Relaxed structures from a DFT study of Al on Sc's site in Sc2O3 (Ia-3)

They can include metastable forms and reference structures, such as a clean host or a free molecule. Learned potentials proposed many of the starting structures, and made any amorphous part.

A periodic cell (AlO96Sc63), relaxed in r2SCAN:
160
Lattice="0 9.8338 9.8338 -9.8338 -9.8338 0 0 -9.8338 9.8338" pbc="T T T"
O -3.853 -3.394 1.141
O -1.523 -1.167 1.078
O -6.087 -5.986 1.518
Sc -4.563 -4.919 2.448
Sc -7.378 -7.378 2.457
Sc -2.459 -2.46 2.456
Sc -0.354 0.002 2.46
O -8.668 -8.764 3.402
O -6.089 -3.853 3.396
O -3.749 -1.073 3.397
O -5.986 -8.316 3.748
O -3.853 -6.439 3.746
O -1.071 -1.523 3.75
O -8.317 -6.087 3.849
O -3.399 -3.752 3.838
O -1.52 1.171 3.853
Sc -4.921 -2.462 4.561
Sc -0.004 2.467 4.569
Sc -7.374 -9.482 4.919
Sc -2.462 -5.273 4.915
Sc -7.388 -4.563 4.915
Sc -2.46 -0.355 4.917
Sc -4.92 -7.387 5.272
Sc 0 -2.458 5.273
O -8.314 -11.002 5.99
O -3.395 -8.694 5.982
O -6.439 -6.089 5.982
O -1.523 -3.749 5.983
O -3.395 1.167 5.988
O -8.77 -8.312 6.089
O -1.073 -6.437 6.086
O -5.996 -3.398 6.083
O -3.852 -1.522 6.085
O -1.066 3.432 6.09
O -8.667 -13.68 6.441
O -6.077 -8.779 6.435
O -3.752 -5.996 6.436
O -8.694 -3.852 6.44
O -1.168 -1.066 6.44
Sc -7.373 -12.293 7.378
Sc -4.522 -9.87 7.358
Sc -9.478 -9.831 7.379
Sc -7.376 -7.376 7.376
Sc -2.461 -7.379 7.377
Sc -5.274 -4.92 7.373
Sc -0.355 -4.917 7.376
Sc -7.379 -2.458 7.375
Sc -2.459 -2.459 7.376
Sc -4.563 0 7.376
Sc -2.458 2.461 7.376
Sc -0.396 4.953 7.394
O -8.663 -15.815 8.315
O -6.058 -10.899 8.312
O -1.167 -8.757 8.311
O -8.675 -5.972 8.317
O -3.75 -3.851 8.312
O -6.085 -1.071 8.312
O -1.166 1.079 8.316
O -1.164 6.548 8.617
O -8.755 -11.353 8.669
O -3.286 -11.052 8.671
O -3.852 -8.349 8.662
O -5.982 -6.439 8.663
O -1.066 -3.395 8.667
O -8.757 -1.523 8.668
O -3.845 1.52 8.666
O -6.403 -13.578 8.77
O -8.313 -8.662 8.77
O -1.523 -6.085 8.764
O -6.438 -3.749 8.762
O -3.395 -1.168 8.769
O -1.523 3.777 8.77
Sc -4.881 -12.275 9.439
Sc -9.832 -17.209 9.481
Sc -9.832 -7.364 9.48
Sc -4.918 -2.459 9.48
Sc -7.367 -15.1 9.832
Sc -7.364 -10.188 9.837
Sc -2.448 -9.502 9.813
Sc -7.378 -5.269 9.833
Sc -2.458 -4.562 9.835
Sc -7.375 -0.353 9.837
Sc -2.456 0.356 9.837
Sc -2.477 5.312 9.798
Sc -9.831 -12.289 10.191
Sc -4.914 -7.385 10.183
Sc -4.916 2.46 10.186
Sc -0.022 7.386 10.166
O -8.313 -13.579 10.899
O -6.435 -8.664 10.903
O -3.398 -6.088 10.899
O -8.323 -3.744 10.892
O -1.519 -1.165 10.914
O -6.433 1.166 10.904
O -3.4 3.757 10.89
O -8.765 -16.267 11.001
O -5.973 -11.351 10.994
O -1.067 -8.317 10.999
O -8.765 -6.435 11.004
O -3.847 -3.394 11.002
O -5.982 -1.52 11.006
O -1.065 1.521 11.006
O -3.745 -8.777 11.346
O -1.173 5.982 11.32
O -8.663 -10.898 11.356
O -6.084 -5.987 11.351
O -1.169 -3.844 11.355
O -8.67 -1.066 11.351
O -3.746 1.064 11.356
Sc -9.483 -14.749 12.294
Sc -7.376 -12.292 12.293
Sc -5.269 -9.836 12.292
Sc -7.374 -7.373 12.295
Sc -2.459 -7.376 12.293
Sc -9.486 -4.914 12.284
Sc -4.564 -4.919 12.292
Sc -7.376 -2.459 12.293
Sc -2.46 -2.457 12.296
Sc -5.266 -0.003 12.302
Sc -0.355 0.002 12.304
Sc -2.459 2.458 12.293
O -8.665 -8.765 13.234
O -1.173 -5.974 13.24
O -6.082 -3.851 13.235
O -1.172 3.852 13.23
O -3.745 -1.065 13.266
O -8.779 -13.234 13.592
O -5.987 -8.318 13.585
O -3.851 -6.433 13.587
O -8.77 -3.397 13.58
O -1.065 -1.523 13.611
O -6.439 -11.006 13.687
O -8.319 -6.084 13.682
O -3.395 -3.75 13.674
O -6.429 -1.173 13.694
O -1.518 1.159 13.696
Sc -4.896 -2.47 14.42
Sc -0.002 2.457 14.4
Sc -7.377 -4.564 14.749
Sc -7.385 -9.485 14.754
Sc -2.47 -5.249 14.773
Sc -2.441 -0.396 14.788
Sc -4.92 -7.376 15.105
Sc -0.037 -2.476 15.147
O -8.349 -11.006 15.816
O -6.434 -6.081 15.818
O -8.777 -8.323 15.924
O -1.632 -3.699 15.915
O -5.995 -3.394 15.918
O -3.754 -1.631 15.969
O -6.089 -8.769 16.271
O -3.751 -5.994 16.274
O -1.218 -1.164 16.383
Sc -9.503 -9.855 17.221
Sc -7.376 -7.376 17.21
Sc -5.249 -4.896 17.199
Al -2.459 -2.459 17.21
O -3.7 -3.754 18.037
O -5.974 -6.428 18.496
O -8.318 -8.67 18.602

A periodic cell (AlO96Sc63, charge -1, net moment 1 μB), relaxed in r2SCAN:
160
Lattice="0 9.8338 9.8338 -9.8338 -9.8338 0 0 -9.8338 9.8338" pbc="T T T"
O -1.518 -1.161 1.057
O -3.85 -3.39 1.17
O -6.1 -5.971 1.513
Sc -7.396 -7.373 2.45
Sc -4.566 -4.913 2.467
Sc -2.46 -2.459 2.459
Sc -0.361 -0.003 2.451
O -8.692 -8.768 3.394
O -6.089 -3.846 3.401
O -3.746 -1.061 3.397
O -1.066 -1.521 3.748
O -6.073 -8.254 3.76
O -3.862 -6.387 3.778
O -1.529 1.165 3.843
O -8.333 -6.081 3.851
O -3.396 -3.74 3.863
Sc -4.917 -2.462 4.566
Sc -0.002 2.457 4.561
Sc -7.372 -9.465 4.915
Sc -7.366 -4.578 4.927
Sc -2.458 -0.358 4.917
Sc -2.475 -5.302 4.956
Sc -9.83 -12.3 5.273
Sc -4.806 -7.48 5.266
O -8.317 -11.003 5.985
O -6.414 -6.09 5.985
O -1.52 -3.768 5.982
O -3.395 1.167 5.982
O -8.756 -8.311 6.085
O -1.146 -6.534 6.142
O -5.973 -3.405 6.089
O -3.846 -1.52 6.086
O -1.066 3.395 6.089
O -3.22 -8.61 6.169
O -8.672 -13.692 6.435
O -6.045 -8.781 6.439
O -8.666 -3.848 6.438
O -1.167 -1.075 6.438
O -3.686 -6.086 6.548
Sc -7.37 -12.287 7.371
Sc -9.474 -9.832 7.375
Sc -4.512 -9.795 7.4
Sc -7.354 -7.366 7.359
Al -2.449 -7.372 7.393
Sc -5.244 -4.959 7.367
Sc -0.392 -4.952 7.355
Sc -7.376 -2.461 7.378
Sc -2.461 -2.463 7.38
Sc -4.562 -0.002 7.378
Sc -2.458 2.457 7.378
Sc -0.353 4.921 7.378
O -1.208 -8.672 8.229
O -8.693 -15.815 8.307
O -6.075 -10.891 8.321
O -8.665 -5.987 8.314
O -3.75 -3.842 8.305
O -6.086 -1.065 8.315
O -1.166 1.069 8.308
O -3.754 -8.202 8.649
O -8.767 -11.357 8.661
O -5.991 -6.443 8.671
O -1.628 -6.136 8.675
O -1.065 -3.43 8.658
O -8.772 -1.512 8.666
O -3.853 1.525 8.653
O -1.073 6.437 8.666
O -6.439 -13.577 8.767
O -3.391 -10.975 8.771
O -8.312 -8.667 8.763
O -6.433 -3.756 8.765
O -3.394 -1.17 8.762
O -1.522 3.748 8.77
Sc -0.032 -7.359 9.442
Sc -4.915 -12.282 9.477
Sc -4.924 -2.457 9.491
Sc -0.002 2.454 9.488
Sc -7.389 -15.101 9.835
Sc -7.372 -10.186 9.832
Sc -2.439 -9.437 9.804
Sc -7.377 -5.268 9.834
Sc -2.472 -4.589 9.808
Sc -7.367 -0.346 9.848
Sc -2.455 0.352 9.835
Sc -2.465 5.266 9.841
Sc -4.897 -7.368 10.173
Sc -9.833 -2.457 10.185
Sc -0.001 -2.47 10.179
Sc -4.922 2.463 10.184
O -8.311 -13.577 10.903
O -6.428 -8.663 10.894
O -3.393 -6.09 10.914
O -8.318 -3.748 10.905
O -1.51 -1.182 10.889
O -6.436 1.18 10.905
O -3.411 3.75 10.915
O -8.795 -16.252 10.986
O -5.982 -11.353 11.005
O -1.065 -8.309 10.982
O -8.769 -6.436 11.008
O -3.849 -3.421 10.991
O -5.985 -1.519 11.005
O -1.07 1.51 11.004
O -8.661 -10.904 11.347
O -3.745 -8.772 11.333
O -1.166 -3.878 11.328
O -3.749 1.065 11.309
O -6.083 -5.982 11.352
O -8.666 -1.065 11.356
O -1.173 5.982 11.356
Sc -9.485 -14.748 12.293
Sc -7.379 -12.292 12.299
Sc -5.267 -9.832 12.287
Sc -7.375 -7.375 12.294
Sc -2.461 -7.379 12.293
Sc -9.491 -4.922 12.306
Sc -4.562 -4.919 12.293
Sc -2.449 -2.477 12.29
Sc -7.359 -2.443 12.286
Sc -0.344 -0.003 12.291
Sc -5.228 0.067 12.379
Sc -2.509 2.411 12.35
O -8.65 -8.77 13.231
O -1.175 -5.99 13.232
O -6.083 -3.846 13.232
O -3.75 -1.157 13.178
O -1.174 3.855 13.278
O -8.769 -13.228 13.584
O -5.978 -8.314 13.582
O -3.85 -6.45 13.586
O -8.765 -3.396 13.583
O -1.073 -1.514 13.577
O -6.433 -10.999 13.684
O -8.315 -6.086 13.69
O -3.394 -3.774 13.686
O -6.43 -1.155 13.698
O -1.468 1.169 13.681
Sc -4.91 -2.457 14.39
Sc -0.017 2.454 14.422
Sc -7.377 -4.562 14.75
Sc -2.531 -0.282 14.71
Sc -7.375 -9.48 14.751
Sc -2.46 -5.278 14.754
Sc -4.918 -7.377 15.109
Sc -0.015 -2.441 15.102
O -8.317 -10.997 15.818
O -6.439 -6.086 15.821
O -1.526 -3.75 15.82
O -8.753 -8.312 15.921
O -5.982 -3.4 15.921
O -3.865 -1.48 15.913
O -6.083 -8.764 16.276
O -3.751 -5.985 16.275
O -1.169 -1.074 16.281
Sc -9.51 -9.819 17.199
Sc -7.381 -7.379 17.213
Sc -5.274 -4.912 17.212
Sc -2.453 -2.439 17.194
O -3.752 -3.838 18.148
O -5.997 -6.432 18.498
O -8.341 -8.659 18.608
